Relaxed structures: amorphous SiO2/HfO2 with an oxide layer of 50% Eu and 50% Ho

Each slab has the added oxide between SiO2 below and HfO2 above. Learned potentials melted, quenched and relaxed it. DFT then relaxed only its middle, for up to 12 steps.

A slab (Eu4Hf24Ho4O108Si24), relaxed in r2SCAN:
164
Lattice="10.5 0 0 0 10.5 0 0 0 29" pbc="T T F"
O 8.869 8.301 5.192
O 10.175 5.834 5.314
O 0.759 0.532 5.45
O 6.502 7.397 5.44
O 6.655 10.052 5.442
O 0.396 3.266 5.495
O 6.299 2.237 5.579
O 8.28 4 5.594
O 0.887 8.255 5.754
Si 7.415 8.677 5.837
Si 10.03 7.358 5.88
Si 9.808 4.388 5.988
O 5.803 4.938 5.992
Si 6.811 3.659 6.186
Si 0.844 1.93 6.3
Si 6.358 0.833 6.424
Si 0.954 9.727 6.436
Si 6.037 6.415 6.635
O 2.39 1.992 6.863
O 4.859 0.7 7.14
O 2.43 9.941 7.104
O 7.738 0.859 7.322
O 4.779 7.23 7.277
O 9.678 7.114 7.444
O 10.222 1.77 7.5
O 7.6 8.695 7.479
O 10.159 9.803 7.458
Si 3.263 0.778 7.574
O 9.866 4.404 7.603
O 6.827 3.411 7.782
O 7.197 6.24 7.793
Si 9.21 0.554 7.969
Si 8.287 7.394 8.212
O 2.878 5.903 8.344
O 4.265 3.652 8.601
Si 3.914 7.117 8.62
Si 5.836 3.462 9.049
O 1.528 3.759 8.962
Si 10.455 4.149 9.039
O 2.888 8.324 9.077
O 2.889 0.994 9.156
Si 2.969 4.491 9.209
O 9.121 10.492 9.529
O 9.543 2.946 9.646
O 8.56 7.855 9.733
O 6.311 4.731 9.944
O 4.931 7.113 9.912
O 6.146 2.152 9.985
O 10.186 5.382 10.071
O 0.531 8.569 10.339
Si 9.45 9.087 10.392
Si 2.139 8.494 10.505
Si 2.231 1.025 10.639
O 3.23 4.669 10.76
O 0.652 1.392 10.974
Si 9.813 2.345 11.11
O 2.473 9.967 11.174
Si 6.761 1.938 11.496
Si 6.601 4.944 11.504
Si 4.609 7.27 11.514
O 8.38 1.76 11.58
Si 9.726 5.231 11.637
O 2.929 7.474 11.559
O 3.169 1.809 11.662
O 8.094 5.425 11.774
O 9.041 9.301 11.932
O 10.127 3.653 12.069
O 5.377 5.873 12.138
O 6.376 3.445 12.204
O 6.049 0.735 12.251
O 5.205 8.51 12.345
Eu 3.952 3.688 12.584
O 10.425 6.271 12.589
Eu 3.821 0.053 13.14
Ho 7.13 9.482 13.299
O 2.404 4.439 13.809
Ho 10.299 9.52 13.947
O 1.649 0.306 14.049
O 3.879 1.97 14.205
O 8.579 0.303 14.287
Ho 1.036 5.946 14.324
O 8.6 8.083 14.639
Eu 1.586 2.557 14.727
O 1.254 7.949 15.039
O 5.853 10.311 14.971
O 0.199 4.459 15.542
O 6.154 7.29 15.906
Ho 7.581 0.521 16.135
O 10.383 9.89 16.172
Eu 4.419 1.235 16.256
O 10.489 2.166 16.435
Hf 8.054 7.423 16.373
O 3.631 9.252 16.374
O 2.877 2.93 16.526
O 6.393 2.329 16.669
Hf 1.718 8.906 16.685
Si 10.473 0.716 17.111
O 9.285 6.083 17.324
Hf 5.321 8.472 17.254
Hf 10.422 4.115 17.442
O 7.684 9.107 17.356
O 1.457 0.307 17.728
O 5.484 10.418 17.819
O 1.646 5.194 17.881
O 9.112 0.702 17.99
O 4.969 4.506 18.185
Hf 6.717 3.436 18.287
Hf 3.013 3.699 18.299
O 8.62 3.93 18.314
O 1.441 7.889 18.307
O 6.785 6.866 18.459
O 4.238 7.526 18.623
O 1.177 2.809 18.879
O 3.665 1.927 18.978
Hf 8.555 6.028 19.328
Hf 8.67 9.705 19.347
O 9.213 7.873 19.404
Hf 5.198 6.059 19.504
Hf 1.572 6.372 19.518
Hf 5.166 0.626 19.644
Hf 1.734 0.984 19.645
O 6.433 2.114 19.572
O 10.423 5.323 19.931
O 3.253 5.193 20.001
O 6.887 4.945 20.069
O 6.843 9.947 20.105
O 3.308 10.246 20.115
O 0.009 10.353 20.069
O 1.618 1.004 21.703
O 5.122 0.999 21.702
O 8.627 1.003 21.706
O 5.124 6.249 21.712
O 1.622 6.255 21.715
O 8.63 6.252 21.71
O 1.625 3.727 21.911
O 5.122 3.723 21.9
O 8.627 3.726 21.905
O 1.626 8.974 21.903
O 5.127 8.972 21.897
O 8.63 8.975 21.9
Hf 3.375 4.841 22.198
Hf 6.874 4.84 22.192
Hf 10.376 4.843 22.199
Hf 3.377 10.089 22.182
Hf 6.878 10.09 22.186
Hf 10.377 10.094 22.189
Hf 1.624 2.252 23.293
Hf 5.122 2.252 23.288
Hf 8.624 2.254 23.293
Hf 1.627 7.508 23.298
Hf 5.128 7.506 23.292
Hf 8.629 7.506 23.293
O 3.372 0.958 23.654
O 6.874 0.959 23.659
O 10.374 0.961 23.663
O 3.376 3.4 23.725
O 6.871 3.4 23.715
O 10.374 3.403 23.725
O 3.377 6.213 23.669
O 6.879 6.21 23.663
O 10.376 6.213 23.673
O 3.379 8.655 23.716
O 6.878 8.652 23.714
O 10.378 8.657 23.72

A slab (Eu4Hf24Ho4O108Si24), relaxed in r2SCAN:
164
Lattice="10.5 0 0 0 10.5 0 0 0 29" pbc="T T F"
O 4.819 0.511 5.154
O 2.461 5.691 5.317
O 5.513 8.206 5.306
O 1.726 8.403 5.42
O 7.354 10.024 5.421
O 10.147 10.12 5.394
O 2.208 0.648 5.482
O 3.628 3.132 5.508
O 5.112 5.533 5.494
O 7.657 6.452 5.459
O 10.402 6.494 5.688
Si 5.764 9.775 5.749
Si 3.611 1.467 5.83
Si 3.704 4.766 5.92
Si 6.106 6.777 5.897
Si 1.202 9.896 5.9
Si 1.471 6.856 5.955
Si 8.765 9.824 6.238
Si 8.962 6.721 6.429
O 8.879 8.307 6.834
O 8.666 0.412 7.428
O 3.866 1.414 7.431
O 5.441 9.821 7.356
O 3.632 4.993 7.541
O 6.324 6.992 7.503
O 1.096 9.805 7.505
O 8.414 3.063 7.576
O 1.766 6.825 7.564
O 8.94 5.704 7.709
Si 5.03 0.634 8.247
Si 7.987 1.631 8.225
O 6.371 1.542 8.298
Si 3.048 6.274 8.385
Si 8.961 4.293 8.506
O 4.09 7.516 8.584
O 0.791 1.471 8.85
O 0.04 3.918 8.866
Si 5.638 7.261 8.932
Si 0.848 10.355 9.022
O 10.165 9.46 9.574
O 4.522 0.189 9.672
O 8.296 1.237 9.786
Si 0.672 2.755 9.834
O 5.748 5.883 9.794
O 8.23 4.476 9.925
O 2.677 5.813 9.88
O 6.05 8.498 9.914
O 2.05 10.227 10.178
O 2.093 3.338 10.422
Si 5.272 9.697 10.689
O 10.336 2.382 11.118
Si 2.715 4.671 11.057
Si 7.921 0.675 11.274
Si 5.442 5.421 11.307
O 8.081 6.827 11.255
Eu 9.916 8.211 11.282
O 6.342 0.111 11.446
O 4.318 4.25 11.361
Si 8.268 5.236 11.356
O 4.045 9.222 11.684
Si 2.477 9.847 11.665
O 8.739 9.944 11.934
O 6.772 4.716 11.998
O 1.623 8.57 12.18
O 7.829 1.949 12.255
O 5.093 6.645 12.286
O 9.414 4.908 12.387
O 2.228 5.46 12.368
O 2.567 0.509 12.832
Ho 9.825 2.888 13.058
Ho 3.128 7.243 13.117
Eu 6.186 2.781 13.434
Eu 7.009 7.426 13.396
O 9.46 7.778 13.482
O 0.048 0.687 13.552
O 1.494 2.885 13.765
Si 1.521 1.254 13.861
O 7.105 9.366 14.306
Ho 9.223 9.715 14.428
O 8.076 3.034 14.477
O 4.869 7.864 14.879
Eu 10.311 6.41 14.999
O 2.002 7.281 15.004
O 7.821 6.256 15.055
O 6.108 1.316 15.178
O 5.915 4.301 15.333
O 1.668 1.224 15.516
Hf 5.623 9.872 15.604
O 0.446 4.031 15.817
Si 1.632 2.888 15.885
O 3.175 3.362 16.037
Si 7.124 5.195 16.024
O 9.088 0.794 16.101
O 9.795 8.27 16.101
Hf 7.677 2.223 16.192
O 3.756 9.752 16.192
Hf 3.398 7.823 16.296
O 8.373 4.312 16.602
Hf 4.565 4.225 17.134
O 3.603 5.946 17.125
O 6.486 9.616 17.298
O 6.318 5.732 17.358
O 1.088 2.517 17.556
O 6.186 2.808 17.571
O 0.993 9.673 17.648
O 0.285 6.127 17.65
Hf 10.254 0.764 17.769
Hf 10.061 4.223 17.939
Hf 10.082 8.093 18.031
O 8.88 2.309 18.174
O 3.142 8.083 18.4
O 9.061 9.935 18.628
O 3.439 3.967 18.803
O 8.341 7.548 18.77
Ho 2.257 6.061 19.011
O 3.318 0.82 19.122
Hf 7.153 9.481 19.132
O 8.506 4.624 19.201
Hf 7.064 6.101 19.25
Hf 2.263 9.65 19.212
Hf 2.269 2.452 19.302
Hf 7.21 2.786 19.283
O 0.827 4.218 19.585
O 0.748 0.923 19.667
O 6.513 0.869 19.678
O 6.023 7.847 19.74
O 0.855 7.935 19.688
O 6 4.372 19.762
O 2.028 2.607 21.328
O 7.281 2.607 21.346
O 2.024 6.105 21.327
O 7.276 6.11 21.345
O 2.03 9.62 21.329
O 7.285 9.617 21.346
O 4.755 2.609 21.538
O 9.999 2.607 21.532
O 4.75 6.111 21.532
O 9.996 6.106 21.528
O 4.756 9.612 21.537
O 10.002 9.608 21.533
Hf 0.616 0.859 21.814
Hf 5.87 0.86 21.831
Hf 0.612 4.357 21.811
Hf 5.866 4.359 21.828
Hf 0.611 7.857 21.81
Hf 5.865 7.86 21.828
Hf 3.275 2.608 22.918
Hf 8.533 2.604 22.928
Hf 3.274 6.108 22.916
Hf 8.53 6.105 22.927
Hf 3.278 9.612 22.916
Hf 8.535 9.607 22.929
O 1.985 0.863 23.289
O 7.239 0.859 23.307
O 9.682 0.856 23.349
O 1.981 4.36 23.285
O 4.421 4.362 23.346
O 7.235 4.358 23.302
O 9.678 4.356 23.346
O 1.982 7.861 23.279
O 4.421 7.859 23.347
O 7.236 7.859 23.302
O 9.678 7.853 23.344
O 4.425 0.859 23.351

A slab (Eu4Hf24Ho4O108Si24), relaxed in r2SCAN:
164
Lattice="10.5 0 0 0 10.5 0 0 0 29" pbc="T T F"
O 3.032 5.545 5.289
O 1.016 7.548 5.324
O 3.666 2.724 5.366
O 10.329 9.98 5.514
O 8.821 7.913 5.59
O 6.169 8.656 5.714
O 4.324 0.111 5.75
O 1.853 0.997 5.897
O 9.912 2.078 6.01
O 6.963 6.157 5.954
Si 2.386 6.914 5.971
O 3.54 8.05 5.952
Si 10.304 8.427 5.992
Si 3.625 4.202 6.055
Si 3.38 1.358 6.218
Si 0.332 0.782 6.333
Si 7.364 7.682 6.258
Si 4.714 9.126 6.295
O 7.902 3.769 6.442
O 5.187 4.408 6.423
O 10.488 4.592 6.734
Si 6.7 4.818 6.8
Si 9.413 3.357 6.878
O 2.556 3.998 7.279
O 1.871 6.428 7.455
O 10.494 8.426 7.623
Si 1.29 4.928 7.691
O 3.558 1.579 7.824
O 0.295 0.471 7.936
O 7.48 7.823 7.857
O 4.841 9.188 7.896
O 9.469 2.91 8.438
O 6.757 5.049 8.411
Si 10.331 9.633 8.712
O 4.723 3.605 9.039
O 8.78 9.733 9.148
O 5.556 0.889 9.182
Si 4.348 2.003 9.155
O 0.876 4.803 9.22
Si 7.758 8.476 9.305
Si 5.176 9.806 9.316
Si 6.057 4.349 9.677
Si 8.92 3.15 9.919
O 6.427 9.055 9.974
O 0.726 9.279 10
O 7.34 3.37 10.149
O 3.886 9.432 10.209
O 8.339 7.398 10.335
O 3.657 1.722 10.604
O 5.643 5.331 10.885
O 9.956 3.007 11.047
Eu 0.824 4.929 11.404
Si 0.684 8.763 11.523
O 3.034 5.434 11.695
O 0.004 7.274 11.7
Si 3.713 8.924 11.735
Si 8.859 6.936 11.796
O 8.862 5.332 11.875
Si 4.508 5.931 12.002
O 4.592 7.6 12.008
Si 4.33 1.329 12.056
O 5.944 1.422 12.05
O 2.171 8.579 12.066
O 10.278 9.724 12.41
O 4.023 10.289 12.589
O 8.385 0.911 12.695
O 0.639 1.586 13.126
O 3.739 2.407 13.065
O 8.123 7.49 13.113
Si 9.893 0.606 13.209
Si 6.955 1.389 13.346
O 5.21 5.483 13.415
Ho 7.406 4.885 13.515
O 0.974 4.374 13.571
O 7.125 2.863 13.936
Hf 2.067 2.739 13.982
O 6.416 0.286 14.454
O 9.702 0.131 14.752
Eu 8.226 8.879 14.9
O 9.158 5.183 15.179
O 2.241 1.433 15.429
O 2.785 4.003 15.459
Eu 0.968 5.473 15.531
Ho 4.479 5.356 15.591
O 6.671 5.115 15.658
O 3.127 9.309 15.707
O 2.815 6.718 15.773
Hf 4.921 10.024 15.806
Ho 1.093 10.151 15.813
O 10.079 8.157 15.897
O 6.241 8.5 15.91
Si 8.096 5.229 16.36
O 4.843 1.095 17.064
Eu 2.815 2.555 17.33
O 8.137 6.547 17.351
O 0.794 1.14 17.539
O 0.839 3.924 17.527
O 4.675 3.971 17.519
O 8.286 4.05 17.514
O 4.793 6.595 17.487
Hf 2.915 7.693 17.496
O 1.019 6.568 17.605
O 8.278 1.396 17.653
O 1.247 9.07 17.735
O 8.159 9.076 17.72
Ho 6.395 2.538 17.805
O 4.651 9.1 17.751
Hf 6.379 7.896 17.95
Hf 9.952 7.882 17.922
Hf 9.891 2.458 18.148
O 2.928 1.104 19.121
Hf 4.612 5.197 19.134
O 2.918 6.378 19.123
Hf 8.136 0 19.206
Hf 1.165 5.2 19.161
Hf 4.567 10.476 19.238
O 6.324 1.036 19.336
Hf 8.119 5.251 19.306
O 6.447 6.369 19.338
Hf 1.218 10.454 19.251
O 9.8 6.359 19.355
O 9.902 1.126 19.629
O 2.841 3.928 19.588
O 6.446 3.851 19.613
O 6.416 9.055 19.642
O 9.932 9.109 19.605
O 9.838 3.828 19.676
O 2.899 9.14 19.699
O 1.133 4.995 21.3
O 4.642 4.995 21.296
O 8.138 4.994 21.3
O 1.136 10.248 21.3
O 4.643 10.25 21.295
O 8.146 10.244 21.304
O 1.137 2.471 21.489
O 4.639 2.474 21.489
O 8.137 2.467 21.489
O 1.141 7.723 21.491
O 4.645 7.725 21.48
O 8.147 7.72 21.491
Hf 2.887 3.591 21.782
Hf 6.391 3.591 21.783
Hf 9.886 3.59 21.782
Hf 2.894 8.842 21.778
Hf 6.397 8.843 21.778
Hf 9.893 8.843 21.789
Hf 1.139 1.006 22.881
Hf 4.641 1.008 22.878
Hf 8.139 1.006 22.884
Hf 1.138 6.257 22.881
Hf 4.64 6.26 22.873
Hf 8.14 6.255 22.882
O 2.888 4.971 23.246
O 2.895 10.218 23.246
O 6.391 10.219 23.247
O 2.888 2.159 23.309
O 6.388 2.16 23.313
O 9.887 2.158 23.309
O 6.391 4.969 23.252
O 9.888 4.966 23.252
O 2.894 7.41 23.303
O 6.389 7.41 23.304
O 9.891 7.408 23.317
O 9.894 10.218 23.261

A slab (Eu4Hf24Ho4O108Si24), relaxed in r2SCAN:
164
Lattice="10.5 0 0 0 10.5 0 0 0 29" pbc="T T F"
O 9.397 2.346 5.189
O 0.727 4.237 5.222
O 8.346 4.826 5.196
Si 9.644 3.925 5.591
O 1.41 1.772 5.659
O 10.32 10.194 5.68
O 6.551 6.678 5.802
O 3.377 3.662 5.866
Si 10.37 1.303 5.975
Si 1.814 3.294 6.069
O 2.364 9.515 6.184
Si 7.235 5.285 6.312
O 4.699 8.564 6.408
O 6.019 4.172 6.457
Si 0.819 9.331 6.635
O 4.219 6.012 6.727
Si 4.443 4.417 6.85
Si 5.361 7.169 6.794
O 0.429 7.787 6.963
O 9.6 4.135 7.178
Si 3.451 9.07 7.312
O 9.992 1.498 7.556
O 1.483 3.366 7.667
O 7.773 5.666 7.822
O 2.749 7.837 8.15
O 0.869 9.965 8.135
Si 0.24 4.218 8.296
Si 1.226 7.245 8.311
O 5.928 7.349 8.322
O 4.053 10.207 8.315
O 4.112 3.984 8.375
O 0.948 5.666 8.408
Si 10.428 0.563 8.81
Si 7.199 6.637 8.978
O 9.163 10.2 9.296
O 3.463 1.752 9.542
O 8.224 7.77 9.525
Si 4.454 0.513 9.618
O 9.867 3.974 9.631
O 5.978 1.088 9.752
Si 3.57 3.363 9.794
O 0.716 7.689 9.796
O 0.629 1.333 10.007
O 6.687 5.733 10.2
O 1.992 3.597 10.296
Si 8.637 9.098 10.334
O 8.246 2.155 10.573
Si 7.115 1.05 10.905
Si 9.168 3.444 10.981
O 4.257 10.205 11.006
Si 1.236 2.375 11.12
O 4.471 3.571 11.089
O 7.471 9.952 11.079
Si 0.758 8.051 11.367
O 9.726 8.751 11.542
O 1.907 9.171 11.585
Si 7.134 5.702 11.738
O 8.389 4.606 11.81
O 10.395 2.927 11.909
O 4.091 7.663 12.043
Si 3.495 9.131 11.991
O 2.085 1.656 12.259
O 7.516 7.175 12.298
O 6.611 1.501 12.417
O 0.858 6.97 12.546
Eu 4.187 2.04 12.708
O 6.085 5.071 12.789
Ho 4.194 6.032 13.437
O 3.694 9.951 13.406
O 8.657 0.106 13.47
Hf 8.511 8.381 13.61
O 3.084 4.18 13.733
Si 7.527 1.221 13.835
O 9.173 6.55 14.26
O 8.337 2.549 14.409
Ho 0.119 0.926 14.561
Eu 7.571 4.906 14.595
Hf 0.634 7.067 14.589
O 2.617 7.867 14.631
O 6.401 0.811 14.866
O 3.7 2.04 14.883
O 10.113 8.842 14.873
Si 3.019 9.447 14.851
Si 2.668 3.304 15.042
O 5.524 6.146 15.167
O 7.449 8.578 15.213
O 1.786 10.386 15.195
O 1.105 2.852 15.295
O 1.057 5.683 15.827
O 4.222 9.606 15.953
O 6.503 3.544 16.114
O 9.179 0.702 16.228
O 9.081 4.432 16.43
Ho 5.64 7.994 16.362
Eu 5.004 1.208 16.472
O 3.038 4.006 16.462
Hf 8.247 2.529 16.693
Hf 8.77 9.26 16.782
Hf 0.884 4.21 17.16
Eu 5.012 4.928 17.189
O 3.933 6.864 17.547
O 9.499 7.529 17.469
O 6.794 6.42 17.697
O 7.049 9.14 17.723
O 6.892 1.473 17.785
O 10.163 2.472 17.879
O 3.353 1.183 18.131
Hf 8.579 5.547 18.086
O 0.038 5.562 18.434
O 7.816 3.798 18.712
O 9.915 9.738 18.659
O 2.036 3.908 18.804
O 5.029 3.503 18.978
O 1.956 8.842 19.134
Hf 10.24 1.091 19.266
Hf 0.038 7.582 19.293
O 4.656 8.912 19.294
Hf 3.382 7.243 19.37
Hf 6.699 2.377 19.526
Hf 3.295 2.724 19.517
Ho 6.653 7.857 19.474
Hf 3.287 10.269 19.521
O 8.654 6.764 19.904
O 1.663 1.142 20.047
O 4.953 1.159 20.103
O 8.456 1.297 20.055
O 5.065 6.413 20.07
O 1.606 6.542 20.074
O 3.308 2.526 21.652
O 6.808 2.528 21.652
O 10.302 2.53 21.654
O 3.307 7.778 21.664
O 6.808 7.78 21.665
O 10.3 7.781 21.666
O 3.309 -0.001 21.849
O 6.81 0 21.852
O 10.308 0.002 21.852
O 3.31 5.253 21.855
O 6.811 5.253 21.857
O 10.31 5.255 21.86
Hf 1.559 1.115 22.135
Hf 5.061 1.114 22.135
Hf 8.558 1.118 22.138
Hf 1.559 6.367 22.149
Hf 5.061 6.366 22.149
Hf 8.559 6.371 22.152
Hf 3.31 3.777 23.238
Hf 6.81 3.777 23.24
Hf 10.309 3.779 23.241
Hf 3.309 9.033 23.244
Hf 6.809 9.032 23.247
Hf 10.308 9.034 23.248
O 1.558 2.485 23.606
O 5.059 2.484 23.607
O 8.557 2.485 23.612
O 1.556 7.738 23.619
O 5.058 7.737 23.621
O 8.556 7.739 23.627
O 1.563 4.925 23.672
O 5.059 4.924 23.671
O 8.561 4.926 23.673
O 1.56 10.18 23.666
O 5.058 10.18 23.667
O 8.559 10.182 23.669

A slab (Eu4Hf24Ho4O108Si24), relaxed in r2SCAN:
164
Lattice="10.5 0 0 0 10.5 0 0 0 29" pbc="T T F"
O 6.332 1.3 5.049
O 9.19 0.723 5.07
O 3.861 0.31 5.213
O 1.359 10.039 5.296
O 3.289 8.157 5.476
O 3.444 5.372 5.629
Si 7.74 1.018 5.824
Si 10.483 0.13 5.941
Si 4.929 1.329 5.903
Si 2.856 9.693 5.859
O 4.402 2.863 5.983
Si 3.821 6.833 6.255
O 5.456 6.79 6.272
O 7.414 4.981 6.542
O 1.947 3.514 6.628
Si 3.469 4.04 6.578
O 8.003 7.577 6.638
O 7.447 10.14 6.605
O 0.426 1.409 6.811
O 7.867 2.301 6.81
O 9.841 3.925 6.776
O 9.927 9.384 6.814
Si 6.879 6.454 6.967
Si 0.567 2.962 7.203
Si 8.284 3.799 7.238
Si 8.409 9.022 7.243
O 5.157 0.792 7.437
O 3.045 9.826 7.489
O 3.082 6.84 7.734
O 3.98 4.497 8.084
O 5.314 8.679 8.257
Si 4.472 10.071 8.262
O 6.716 6.516 8.586
O 0.556 2.949 8.821
O 8.104 3.951 8.83
O 8.279 9.181 8.835
Si 3.405 5.823 8.936
Si 5.745 7.521 9.33
O 3.91 10.436 9.732
O 1.15 0.506 9.914
O 2.143 5.921 9.934
O 4.537 6.577 9.908
Si 0.483 2.012 10.127
Si 7.689 9.3 10.349
O 9.37 2.085 10.439
Si 8.283 3.336 10.356
Si 2.49 10.265 10.542
O 6.506 8.124 10.59
O 6.757 2.887 10.687
O 2.266 8.652 10.684
O 7.012 0.147 10.788
O 4.124 2.796 11.143
Si 1.807 7.098 11.062
O 1.421 2.697 11.249
O 0.21 7.081 11.19
O 8.873 8.923 11.367
O 8.748 4.349 11.541
Si 5.571 3.29 11.708
O 2.817 0.586 11.928
Si 2.809 2.258 12.005
O 5.647 4.829 12.192
Si 9.646 7.781 12.173
O 2.543 6.722 12.441
Eu 4.737 6.817 12.602
O 8.642 6.664 12.744
Eu 6.671 0.383 12.939
Si 9.002 5.061 13.009
O 5.889 2.512 13.132
O 5.901 8.739 13.226
O 2.844 2.88 13.447
O 10.392 8.54 13.414
O 10.467 4.882 13.616
O 7.851 4.707 14.126
O 8.389 10.375 14.079
Ho 1.984 4.619 14.425
O 4.347 5.423 14.396
Hf 5.982 4.145 14.493
O 3.87 8.218 14.585
Si 9.611 9.518 14.599
Si 5.338 8.931 14.752
O 0.412 10.407 14.944
Ho 1.753 8.386 15.035
O 5.522 10.476 15.128
O 2.297 6.454 15.772
O 6.001 7.895 15.813
O 9.36 8.414 15.761
O 6.136 2.883 15.964
O 1.965 3.307 16.053
O 6.083 5.422 16.181
Hf 4.273 6.587 16.261
Ho 7.898 6.794 16.291
Eu 1.372 1.189 16.408
O 2.539 9.716 16.497
Ho 6.261 0.946 16.991
Hf 6.03 4.122 17.828
O 4.177 5.247 17.754
O 7.972 5.154 17.801
O 8.069 0.115 17.862
O 3.902 7.775 17.962
O 0.402 2.466 18.148
O 4.507 2.585 18.056
O 7.933 7.775 18.136
Eu 2.355 3.966 18.211
O 0.418 5.131 18.192
O 0.623 7.894 18.245
O 0.567 10.382 18.167
O 7.557 2.675 18.25
Hf 2.301 9.05 18.425
Hf 9.38 9.224 18.558
Hf 9.377 3.951 18.661
O 5.801 0.38 19.092
O 2.686 0.273 19.371
O 5.961 5.365 19.484
Hf 0.652 1.265 19.75
Hf 7.633 1.265 19.732
Hf 0.619 6.488 19.729
Hf 4.224 6.62 19.678
Hf 4.295 1.538 19.766
O 2.462 5.571 19.811
Hf 7.596 6.607 19.759
O 9.382 0.11 20.05
O 2.373 2.631 20.149
O 9.295 5.37 20.075
O 9.409 2.618 20.21
O 5.913 7.768 20.246
O 9.402 7.927 20.209
O 2.47 8.028 20.199
O 5.983 2.589 20.316
O 0.671 1.485 21.848
O 4.168 1.486 21.849
O 7.67 1.485 21.849
O 0.672 6.736 21.852
O 4.169 6.735 21.853
O 7.667 6.737 21.853
O 0.669 4.007 22.041
O 4.169 4.008 22.045
O 7.67 4.008 22.043
O 0.669 9.257 22.043
O 4.172 9.26 22.042
O 7.668 9.257 22.046
Hf 2.418 2.889 22.333
Hf 5.919 2.89 22.333
Hf 9.419 2.889 22.333
Hf 2.42 8.14 22.336
Hf 5.918 8.138 22.339
Hf 9.419 8.139 22.337
Hf 0.67 0.224 23.429
Hf 4.171 0.224 23.431
Hf 7.67 0.223 23.432
Hf 0.67 5.473 23.431
Hf 4.168 5.473 23.434
Hf 7.669 5.473 23.432
O 2.418 1.513 23.806
O 5.92 1.508 23.8
O 9.419 1.509 23.802
O 2.419 6.764 23.808
O 5.916 6.759 23.808
O 9.419 6.76 23.806
O 2.417 4.322 23.86
O 5.92 4.318 23.862
O 9.42 4.32 23.86
O 2.421 9.573 23.859
O 5.918 9.567 23.867
O 9.42 9.57 23.864

A slab (Eu4Hf24Ho4O108Si24), relaxed in r2SCAN:
164
Lattice="10.5 0 0 0 10.5 0 0 0 29" pbc="T T F"
O 3.067 4.83 5.075
O 4.667 7.1 5.143
O 5.625 4.54 5.195
O 2.52 8.545 5.27
O 5.421 1.825 5.456
O 1.335 2.779 5.484
O 0.708 10.421 5.527
Si 4.436 5.567 5.589
O 0.04 7.7 5.605
O 4.965 9.688 5.588
O 9.241 5.176 5.715
Si 4.02 8.399 5.879
O 3.071 0.876 5.976
O 7.597 3.036 5.954
Si 1.106 8.886 5.987
Si 1.522 1.25 6.09
Si 5.995 3.208 6.06
Si 2.011 4.146 6.117
Si 4.64 0.647 6.221
Si 10.241 6.297 6.383
O 1.077 5.396 6.571
Si 8.636 4.002 6.685
O 4.352 5.691 7.21
O 9.753 3.099 7.426
O 2.792 3.655 7.47
O 3.855 8.33 7.509
O 1.115 1.322 7.635
O 5.402 3.393 7.584
O 1.316 8.785 7.614
O 5.012 0.699 7.806
O 7.817 4.798 7.841
O 9.558 6.74 7.802
Si 4.153 4.334 8.069
Si 10.461 2.067 8.444
Si 2.661 8.774 8.531
Si 8.626 5.834 8.771
O 9.68 0.815 9.128
O 3.063 10.167 9.228
Si 4.404 0.598 9.312
O 7.35 6.756 9.294
O 4.124 4.705 9.611
O 0.556 2.965 9.652
O 2.616 7.652 9.697
O 3.91 2.001 9.977
O 9.369 5.29 10.08
O 5.473 10.485 10.345
Si 9.484 0.292 10.66
Si 6.58 6.987 10.687
O 5.152 7.794 10.653
O 7.936 0.011 10.778
Si 3.546 7.627 11.022
Si 4.496 4.987 11.138
O 10.016 9.297 11.155
Si 0.606 2.76 11.258
O 6.028 5.533 11.296
Si 6.572 0.58 11.42
O 6.662 2.165 11.443
O 10.111 1.497 11.596
Si 3.644 2.228 11.588
O 7.706 7.663 11.631
Si 9.617 5.307 11.683
O 3.428 6.097 11.685
O 2.071 2.461 11.778
O 4.398 3.659 12.039
O 0.274 4.203 11.951
Si 9.168 8.268 12.127
O 10.121 6.834 12.171
O 2.995 8.544 12.186
O 4.144 1.104 12.54
O 8.39 4.926 12.621
O 6.516 10.321 12.874
Ho 6.766 3.494 13.079
Eu 4.469 9.716 13.515
O 8.899 8.758 13.618
Ho 1.869 6.912 13.755
O 7.407 2.104 14.562
O 6.417 5.105 14.626
Eu 8.396 6.297 14.63
O 3.503 7.881 14.707
O 2.433 5.197 14.818
Ho 7.675 10.388 14.844
O 0.16 6.926 15.128
O 3.852 0.272 15.379
O 0.752 2.074 15.546
O 6.087 9.034 15.62
O 1.374 9.756 15.639
O 9.061 4.51 15.675
Eu 4.484 5.406 15.8
O 4.965 3.226 16.001
Eu 0.693 4.288 15.988
Si 0.548 0.616 16.135
O 9.562 10.358 16.064
Ho 7.234 3.47 16.33
Hf 3.291 8.986 16.344
O 8.348 7.747 16.366
Hf 10.341 8.377 16.555
Hf 4.634 1.486 16.81
O 6.587 1.262 17.077
O 4.455 7.369 17.197
O 1.784 7.889 17.183
O 6.673 5.629 17.342
Hf 6.543 7.908 17.269
O 0.911 0.64 17.739
O 4.143 10.133 17.801
O 3.569 4.885 17.93
O 0.854 5.471 17.914
O 7.292 9.649 18.34
Hf 2.661 6.615 18.448
O 9.915 8.421 18.532
O 4.346 2.237 18.676
O 10.01 2.955 18.692
O 7.26 3.186 18.735
Hf 7.075 1.17 19.048
O 7.209 7.312 19.211
Hf 7.15 5.175 19.27
Hf 0.469 1.395 19.446
O 3.311 8.087 19.549
Hf 3.681 3.832 19.629
Hf 0.323 4.527 19.568
O 1.802 2.966 19.744
Hf 8.443 8.787 19.673
Hf 3.764 9.929 19.721
O 8.949 0.482 19.964
O 5.621 0.348 20.148
O 5.379 5.134 20.104
O 9.062 5.424 20.088
O 2.165 5.5 20.139
O 2.073 0.309 20.172
O 0.319 4.198 21.769
O 3.816 4.196 21.77
O 7.316 4.197 21.769
O 0.317 9.448 21.767
O 3.816 9.446 21.768
O 7.317 9.447 21.766
O 0.319 1.475 21.962
O 3.818 1.474 21.963
O 7.317 1.473 21.961
O 0.318 6.724 21.963
O 3.817 6.722 21.965
O 7.318 6.723 21.961
Hf 2.067 0.361 22.252
Hf 5.567 0.36 22.251
Hf 9.068 0.361 22.25
Hf 2.067 5.61 22.254
Hf 5.567 5.61 22.254
Hf 9.068 5.61 22.253
Hf 7.318 8.196 23.349
Hf 0.318 2.946 23.352
Hf 3.818 2.945 23.353
Hf 7.318 2.945 23.352
Hf 0.318 8.197 23.352
Hf 3.819 8.196 23.353
O 2.065 4.241 23.729
O 5.567 4.242 23.728
O 9.067 4.239 23.725
O 2.065 9.491 23.726
O 5.568 9.491 23.725
O 9.066 9.49 23.723
O 2.069 1.798 23.776
O 5.568 1.8 23.776
O 9.067 1.798 23.775
O 2.068 7.049 23.778
O 9.068 7.049 23.777
O 5.569 7.051 23.776
